Relaxed structures: P-3m1 ZrTe2(0001) on P42/mnm ZnSb2O6(100)

10 cells of ZrTe2(0001) on 3 of ZnSb2O6(100), with [5-4-10] along [011]; the film is strained by −0.9% and −4.6% in the plane and +2.2% along its normal. The learned potential PET-MAD placed the film on the substrate, for up to three pairs of terminations. DFT then relaxed up to 6 Å on each side of the interface, with the rest of the substrate held and the rest of the film rigid, and the same atoms of each slab alone.

The interface (144 O, 48 Sb, 40 Te, 24 Zn and 20 Zr atoms), relaxed in r2SCAN+rVV10:
276
Lattice="4.6675 9.299 0 -9.3351 9.299 0 0 0 46.08" pbc="T T F"
O -1.725 2.947 7.088
O -1.719 6.352 7.089
O 2.948 6.352 7.089
O -6.392 12.246 7.088
O -1.725 12.246 7.088
O -1.719 15.651 7.089
O -6.223 9.299 7.25
O -1.555 9.299 7.25
O 3.112 9.299 7.25
Zn -2.095 4.65 7.927
Zn -6.763 13.949 7.927
Zn -2.095 13.949 7.927
Sb -6.947 7.731 8.237
Sb -2.28 7.731 8.237
Sb 2.388 7.732 8.237
Sb -6.948 10.865 8.237
Sb -2.281 10.865 8.237
Sb 2.387 10.865 8.237
O 1.242 3.003 9.031
O -3.425 6.295 9.029
O 1.242 6.295 9.029
O -8.048 9.299 8.952
O -3.381 9.299 8.952
O 1.287 9.299 8.952
O -3.426 12.302 9.031
O 1.242 12.302 9.031
O -3.425 15.594 9.029
O -1.002 1.577 9.701
O -0.957 4.65 9.655
O -5.67 7.724 9.702
O -1.003 7.724 9.702
O 3.665 7.724 9.702
O -5.669 10.876 9.701
O -1.002 10.876 9.701
O -5.625 13.949 9.655
O -0.957 13.949 9.655
Sb -0.017 3.098 10.536
Sb -4.685 6.203 10.535
Sb -0.017 6.203 10.535
Sb -4.685 12.397 10.536
Sb -0.017 12.397 10.536
Sb -4.685 15.502 10.535
Zn -9.304 9.3 10.589
Zn -4.637 9.3 10.589
Zn 0.031 9.3 10.589
O -3.781 4.651 11.407
O 0.886 4.651 11.407
O -3.781 13.95 11.407
O -3.722 7.689 11.458
O 0.945 7.689 11.458
O -8.39 10.911 11.458
O -3.723 10.911 11.458
O 0.945 10.911 11.458
O -3.722 16.988 11.458
O -1.397 3.051 11.97
O -6.064 6.248 11.971
O -1.396 6.248 11.971
O -6.107 9.3 12.013
O -1.44 9.3 12.013
O 3.228 9.3 12.013
O -6.064 12.35 11.97
O -1.397 12.35 11.97
O -6.063 15.547 11.971
Zn -2.334 4.649 12.888
Zn 2.334 4.649 12.888
Sb -7.001 7.74 12.888
Sb -2.334 7.74 12.888
Sb 2.334 7.74 12.888
Sb -7.001 10.858 12.888
Sb -2.334 10.858 12.888
Sb 2.334 10.858 12.888
Zn -2.334 13.948 12.888
O 1.404 3.04 13.818
O -3.264 6.259 13.818
O 1.404 6.259 13.818
O -7.886 9.299 13.772
O -3.218 9.299 13.772
O 1.449 9.299 13.772
O -3.264 12.339 13.818
O 1.404 12.339 13.818
O -3.264 15.558 13.818
O -0.93 1.609 14.292
O -0.885 4.649 14.337
O -5.598 7.689 14.292
O -0.93 7.69 14.292
O 3.738 7.69 14.292
O -5.598 10.909 14.292
O -0.93 10.909 14.292
O -5.552 13.948 14.337
O -0.885 13.948 14.337
Zn 0 0 15.222
Sb 0 3.091 15.222
Sb -4.668 6.208 15.222
Sb 0 6.208 15.222
Zn -4.668 9.299 15.222
Zn 0 9.299 15.222
Sb -4.667 12.39 15.222
Sb 0 12.39 15.222
Sb -4.667 15.507 15.222
O -3.783 4.649 16.106
O 0.885 4.649 16.106
O -3.783 13.948 16.106
O -3.738 7.689 16.152
O 0.93 7.69 16.152
O -8.405 10.909 16.152
O -3.737 10.909 16.152
O 0.93 10.909 16.152
O -3.737 16.988 16.152
O -1.404 3.04 16.625
O -6.071 6.259 16.625
O -1.404 6.259 16.625
O -6.071 12.339 16.625
O -1.404 12.339 16.625
O -6.071 15.558 16.625
O -6.117 9.299 16.671
O -1.449 9.299 16.671
O 3.218 9.299 16.671
Zn -2.334 4.649 17.555
Zn 2.334 4.649 17.555
Sb -7.001 7.74 17.555
Sb -2.334 7.74 17.555
Sb 2.334 7.74 17.555
Sb -7.001 10.858 17.555
Sb -2.334 10.858 17.555
Sb 2.334 10.858 17.555
Zn -2.334 13.948 17.555
O -7.886 9.299 18.44
O -3.218 9.299 18.44
O 1.449 9.299 18.44
O 1.404 3.04 18.485
O -3.264 6.259 18.485
O 1.404 6.259 18.485
O -3.264 12.339 18.485
O 1.404 12.339 18.485
O -3.264 15.558 18.485
O -0.93 1.609 18.959
O -0.885 4.649 19.005
O -5.598 7.689 18.959
O -0.93 7.69 18.959
O 3.738 7.69 18.959
O -5.598 10.909 18.959
O -0.93 10.909 18.959
O -5.552 13.948 19.005
O -0.885 13.948 19.005
Zn 0 0 19.889
Sb 0 3.091 19.889
Sb -4.668 6.208 19.889
Sb 0 6.208 19.889
Zn -4.668 9.299 19.889
Zn 0 9.299 19.889
Sb -4.667 12.39 19.889
Sb 0 12.39 19.889
Sb -4.667 15.507 19.889
O -3.782 4.649 20.773
O 0.888 4.649 20.77
O -3.729 7.692 20.819
O 0.939 7.697 20.808
O -8.395 10.903 20.811
O -3.73 10.902 20.814
O 0.934 10.903 20.814
O -3.78 13.948 20.77
O -3.729 16.996 20.81
O -1.386 3.035 21.326
O -6.05 6.264 21.32
O -1.38 6.263 21.332
O -6.047 12.335 21.324
O -1.382 12.331 21.323
O -6.046 15.564 21.324
O -6.109 9.299 21.372
O -1.445 9.296 21.38
O 3.218 9.301 21.369
Zn -2.313 4.648 22.185
Sb -7.015 7.748 22.231
Sb -2.349 7.745 22.244
Sb 2.321 7.749 22.229
Sb -7.011 10.85 22.234
Sb -2.351 10.85 22.238
Sb 2.31 10.85 22.234
Zn -6.963 13.947 22.18
Zn -2.299 13.947 22.18
O 1.335 3.058 23.076
O -3.329 6.237 23.104
O 1.336 6.235 23.066
O -7.949 9.3 23.118
O -3.285 9.298 23.129
O 1.38 9.294 23.121
O -3.334 12.361 23.084
O 1.333 12.354 23.107
O -3.334 15.539 23.075
O -1.087 1.629 23.729
O -5.757 7.656 23.739
O 3.579 7.66 23.741
O -5.753 10.946 23.745
O -1.096 10.938 23.749
O -1.066 4.649 23.839
O -1.083 7.657 23.752
O -1.048 13.947 23.823
O -5.719 13.956 23.84
Sb 0.041 3.078 24.508
Sb -4.63 6.212 24.536
Sb 0.061 6.208 24.513
Sb -4.614 12.393 24.532
Sb 0.036 12.372 24.547
Sb -4.609 15.522 24.525
Zn -9.147 9.299 24.783
Zn -4.465 9.304 24.805
Zn 0.224 9.282 24.814
O 0.835 4.635 25.449
O -3.901 4.642 25.528
O -3.835 13.965 25.48
O 0.562 1.702 25.688
O -4.094 7.598 25.701
O 0.63 7.569 25.684
O -4.081 11.012 25.701
O 0.59 10.982 25.7
O -4.061 16.907 25.68
Te 3.312 7.714 28.435
Te 2.404 11.452 28.424
Te -1.348 12.361 28.412
Te -2.267 16.083 28.426
Te 0.517 4.936 28.504
Te -3.198 5.882 28.468
Te -0.425 8.65 28.457
Te -4.156 9.571 28.477
Te -7.865 10.501 28.477
Te -5.105 13.278 28.465
Zr 1.737 9.297 30.249
Zr 0.816 13.007 30.248
Zr -2.931 13.951 30.244
Zr -0.122 2.782 30.29
Zr 2.67 5.573 30.289
Zr -1.066 6.524 30.307
Zr -4.794 7.415 30.294
Zr -2.004 10.239 30.271
Zr -5.729 11.129 30.309
Zr -3.864 17.658 30.259
Te -1.706 4.338 32.103
Te 1.109 7.163 32.105
Te -2.634 8.079 32.117
Te -6.376 8.979 32.114
Te 3.899 9.909 32.089
Te 0.172 10.869 32.079
Te -3.555 11.797 32.099
Te -7.299 12.722 32.117
Te -0.77 14.558 32.086
Te -4.488 15.497 32.09
Te 0.441 4.999 35.295
Te -3.293 5.929 35.295
Te 3.242 7.789 35.295
Te -0.492 8.719 35.295
Te -4.226 9.649 35.295
Te -7.96 10.579 35.295
Te 2.308 11.509 35.295
Te -1.426 12.439 35.295
Te -5.16 13.368 35.295
Te -2.359 16.158 35.295
Zr -0.2 2.831 37.115
Zr 2.6 5.621 37.115
Zr -1.134 6.551 37.115
Zr -4.868 7.481 37.115
Zr 1.667 9.341 37.115
Zr -2.068 10.271 37.115
Zr -5.802 11.201 37.115
Zr 0.733 13.06 37.115
Zr -3.001 13.99 37.115
Zr -3.935 17.71 37.115
Te -1.767 4.403 38.94
Te 1.033 7.193 38.94
Te -2.701 8.123 38.94
Te -6.435 9.052 38.94
Te 3.834 9.982 38.94
Te 0.1 10.912 38.94
Te -3.634 11.842 38.94
Te -7.369 12.772 38.94
Te -0.834 14.632 38.94
Te -4.568 15.562 38.94

The strained slab of P-3m1 ZrTe2(0001) alone (40 Te and 20 Zr atoms), relaxed in r2SCAN+rVV10:
60
Lattice="4.6675 9.299 0 -9.3351 9.299 0 0 0 24" pbc="T T F"
Te 0.515 4.934 6.724
Te -3.219 5.863 6.724
Te 3.316 7.725 6.725
Te -0.419 8.654 6.724
Te -4.152 9.584 6.724
Te -7.886 10.514 6.725
Te 2.382 11.444 6.725
Te -1.352 12.374 6.724
Te -5.085 13.304 6.724
Te -2.285 16.093 6.725
Zr 2.675 5.568 8.548
Zr -4.792 7.426 8.549
Zr -1.992 10.215 8.549
Zr -5.726 11.148 8.549
Zr -0.123 2.776 8.551
Zr -1.058 6.495 8.55
Zr 1.742 9.287 8.55
Zr 0.809 13.005 8.55
Zr -2.924 13.934 8.551
Zr -3.857 17.654 8.551
Te -1.697 4.345 10.372
Te 1.104 7.133 10.371
Te -2.629 8.064 10.371
Te -6.362 8.994 10.371
Te 3.905 9.924 10.371
Te 0.17 10.854 10.371
Te -3.563 11.784 10.371
Te -7.297 12.715 10.371
Te -0.762 14.573 10.371
Te -4.497 15.503 10.371
Te 0.462 4.99 13.631
Te -3.272 5.92 13.631
Te 3.263 7.78 13.631
Te -0.471 8.71 13.631
Te -4.205 9.639 13.631
Te -7.939 10.569 13.631
Te 2.329 11.499 13.631
Te -1.405 12.429 13.631
Te -5.139 13.359 13.631
Te -2.339 16.149 13.631
Zr -0.18 2.822 15.452
Zr 2.621 5.612 15.452
Zr -1.113 6.542 15.452
Zr -4.847 7.472 15.452
Zr 1.687 9.331 15.452
Zr -2.047 10.261 15.452
Zr -5.781 11.191 15.452
Zr 0.754 13.051 15.452
Zr -2.98 13.981 15.452
Zr -3.914 17.701 15.452
Te -1.747 4.394 17.276
Te 1.054 7.183 17.276
Te -2.68 8.113 17.276
Te -6.414 9.043 17.276
Te 3.854 9.973 17.276
Te 0.12 10.903 17.276
Te -3.614 11.833 17.276
Te -7.348 12.763 17.276
Te -0.813 14.622 17.276
Te -4.547 15.552 17.276
